Relaxed structures: WOF3

In WOF3, a fraction x of the F atoms was replaced by Cl. Every composition used one cell of 10 atoms with 6 of these sites, and the atoms and the lattice relaxed.

WOF3 (Cmcm), relaxed in optPBE-vdW (VASP):
{"group": "Cmcm", "cell": {"a": 8.485, "b": 5.594, "c": 5.571}, "sites": [["F", "4b", 0, 0.5, 0], ["F", "8g", 0.2205, 0.2726, 0.25], ["O", "4a", 0, 0, 0], ["W", "4c", 0, 0.2225, 0.25]]}

W2O2ClF5 (C2/m), unstable to distortion according to a learned potential, relaxed in rVV10 (our DFT code) (doubtful: two programs disagree under rVV10):
{"group": "C2/m", "cell": {"a": 5.877, "b": 8.466, "c": 5.827, "beta": 95.75}, "sites": [["Cl", "2b", 0, 0.5, 0], ["F", "2d", 0, 0.5, 0.5], ["F", "8j", 0.2442, 0.2213, 0.274], ["O", "2a", 0, 0, 0], ["O", "2c", 0, 0, 0.5], ["W", "4i", 0.2036, 0, 0.2683]]}

W2O2Cl3F3 (Pm), relaxed in rVV10 (our DFT code) (doubtful: two programs disagree under rVV10):
{"group": "Pm", "cell": {"a": 5.588, "b": 5.571, "c": 7.027, "beta": 112.81}, "sites": [["Cl", "1a", 0.5568, 0, 0.6532], ["Cl", "1a", 0.9079, 0, 0.361], ["Cl", "1b", 0.1034, 0.5, 0.6504], ["F", "1b", 0.4159, 0.5, 0.2927], ["F", "2c", 0.5035, 0.2505, 0.0104], ["O", "2c", 0.003, 0.2509, 0.0058], ["W", "1a", 0.7804, 0, 0.0076], ["W", "1b", 0.2225, 0.5, 0.0028]]}

W2O2Cl3F3 (Pm), relaxed in optPBE-vdW (VASP):
{"group": "Pm", "cell": {"a": 5.592, "b": 5.572, "c": 7.168, "beta": 112.53}, "sites": [["Cl", "1a", 0.5718, 0, 0.6588], ["Cl", "1b", 0.0954, 0.5, 0.6612], ["Cl", "1b", 0.4498, 0.5, 0.3515], ["F", "1a", 0.8614, 0, 0.2876], ["F", "2c", 0.503, 0.2492, 0.0042], ["O", "2c", 0.0045, 0.2492, 0.0105], ["W", "1a", 0.7802, 0, 0.0034], ["W", "1b", 0.2262, 0.5, 0.0079]]}

W2O2Cl5F (C2/m), unstable to distortion according to a learned potential, relaxed in rVV10 (our DFT code) (doubtful: two programs disagree under rVV10):
{"group": "C2/m", "cell": {"a": 5.904, "b": 13.212, "c": 5.809, "beta": 96.29}, "sites": [["Cl", "2d", 0, 0.5, 0.5], ["Cl", "8j", 0.2317, 0.175, 0.7728], ["F", "2b", 0, 0.5, 0], ["O", "2a", 0, 0, 0], ["O", "2c", 0, 0, 0.5], ["W", "4i", 0.2017, 0, 0.7696]]}

WOCl3 (Cmcm), unstable to distortion according to a learned potential, relaxed in r2SCAN+rVV10 (our DFT code) (doubtful: two programs disagree under rVV10):
{"group": "Cmcm", "cell": {"a": 12.04, "b": 6.072, "c": 6.046}, "sites": [["Cl", "4b", 0, 0.5, 0], ["Cl", "8g", 0.1901, 0.1852, 0.75], ["O", "4a", 0, 0, 0], ["W", "4c", 0, 0.1787, 0.75]]}

WOCl3 (Cmcm), unstable to distortion according to a learned potential, relaxed in rVV10 (our DFT code) (doubtful: two programs disagree under rVV10):
{"group": "Cmcm", "cell": {"a": 11.722, "b": 6.165, "c": 6.125}, "sites": [["Cl", "4b", 0, 0.5, 0], ["Cl", "8g", 0.1977, 0.186, 0.75], ["O", "4a", 0, 0, 0], ["W", "4c", 0, 0.1786, 0.75]]}

WOCl3 (Cmcm), unstable to distortion according to a learned potential, relaxed in optPBE-vdW (VASP):
{"group": "Cmcm", "cell": {"a": 12.344, "b": 6.154, "c": 6.118}, "sites": [["Cl", "4b", 0, 0.5, 0], ["Cl", "8g", 0.1873, 0.1897, 0.75], ["O", "4a", 0, 0, 0], ["W", "4c", 0, 0.1798, 0.75]]}
